Relaxed point defects in Li2CoTi4P4O20 (P1)

Each is one defect in a periodic cell, named by the atoms that it adds and removes. Nearby atoms may have rearranged, and its site needn't be the most stable one. Unless it was free, the lattice is the bulk crystal's, which may come from another functional.

One O vacancy (Co4Li8O79P16Ti16, net moment 12 μB), relaxed in r2SCAN+U:
123
Lattice="5.4939 -3.405 8.0679 5.5103 8.7918 0.0766 2.5474 10.7907 16.1277" pbc="T T T"
O 1.858 2.735 0.674
P 1.098 2.488 2.002
O 4.669 4.092 2.792
Ti 5.349 8.273 2.886
O 2.127 2.255 3.111
P 3.847 5.347 3.057
O 4.774 6.534 3.361
O 6.706 8.41 4.02
O 2.952 5.1 4.272
Ti 2.702 1.22 4.599
O 7.343 5.419 4.777
O 3.86 2.204 5.338
O 6.667 10.508 5.805
O 8.46 8.349 5.917
O 5.612 4.046 6.003
Li 3.504 4.108 6.039
P 6.594 5.212 6.105
Li 6.23 8.52 6.126
P 5.882 11.798 6.11
O 1.312 4.211 6.207
O 4.047 8.63 6.301
O 5.825 6.519 6.383
O 4.696 -1.997 6.811
Ti 5.454 2.187 6.768
O 3.043 6.01 6.846
P 3.861 -0.734 7.081
O 7.614 4.98 7.225
O 4.787 0.454 7.323
Ti 4.284 7.003 7.507
O 6.803 2.338 7.879
O 3.995 3.091 7.853
Li 1.345 5.401 8.023
Co 4.157 9.834 8.09
O 5.761 8.566 8.22
O 8.487 7.792 8.37
Ti 8.115 3.871 8.706
O 3.145 8.139 8.758
O 7.672 10.447 8.86
O 4.851 5.924 8.977
P 3.097 2.837 9.055
O 9.394 4.858 9.369
O 7.769 12.9 9.385
Ti 7.045 8.728 9.456
O 6.663 4.418 9.814
O 8.493 2.246 9.87
O 11.185 6.651 9.968
P 5.874 5.692 10.093
P 2.372 7.89 10.071
Li 8.913 6.789 10.185
O 6.816 6.884 10.245
O 3.932 2.557 10.326
O 5.8 0.341 10.377
O 8.623 8.722 10.841
O 5.945 9.494 10.848
Ti 6.696 13.636 10.886
P 5.12 10.741 11.112
O 3.386 7.666 11.202
O 5.097 5.451 11.414
O 6.044 11.935 11.408
Ti 9.836 9.704 11.547
O 9.439 5.822 11.935
Co 4.101 3.737 12.077
O 8.001 13.805 12.072
O 5.664 2.485 12.275
O 4.233 10.489 12.335
Ti 3.987 6.601 12.647
O 8.606 10.817 12.828
O 7.655 4.388 12.901
O 10.359 8.626 13.061
P 8.499 5.692 13.213
Ti 7.037 2.68 13.332
O 5.224 7.534 13.367
O 7.978 15.901 13.888
O 6.904 9.401 14.038
O 9.727 13.734 13.978
Li 4.797 9.513 14.055
P 7.87 10.587 14.154
Li 7.544 13.897 14.224
P 7.16 17.178 14.172
O 2.586 9.601 14.27
O 5.336 14.011 14.329
O 7.086 11.882 14.453
O 5.943 3.37 14.883
Ti 6.656 7.584 14.876
O 4.332 11.387 14.919
P 5.13 4.639 15.137
O 6.085 5.823 15.35
O 8.885 10.358 15.278
O 10.642 8.148 15.51
Ti 5.567 12.367 15.605
O 8.09 7.695 15.856
O 5.258 8.467 15.929
Li 2.601 10.822 16.147
Co 5.412 15.237 16.165
O 7.017 13.951 16.283
O 9.762 13.209 16.435
Ti 9.411 9.263 16.76
O 8.929 15.845 16.936
P 4.338 8.243 17.146
O 6.114 11.293 17.058
O 10.676 10.259 17.409
Ti 8.301 14.121 17.533
O 9.034 18.307 17.461
O 9.753 7.643 17.932
O 7.938 9.796 17.866
O 12.476 12.041 18.029
P 7.154 11.067 18.17
Li 10.208 12.183 18.221
O 8.095 12.264 18.286
O 7.056 5.735 18.433
O 5.196 7.953 18.4
O 9.886 14.114 18.901
O 6.391 10.841 19.497
Ti 11.092 15.092 19.617
O 10.766 11.189 19.951
Co 5.356 9.143 20.151
O 6.939 7.875 20.347
O 8.974 9.735 20.913
O 11.662 13.999 21.103
P 9.893 10.93 21.187
Ti 8.292 8.03 21.415
O 9.073 12.168 21.479
O 11.904 13.535 23.56
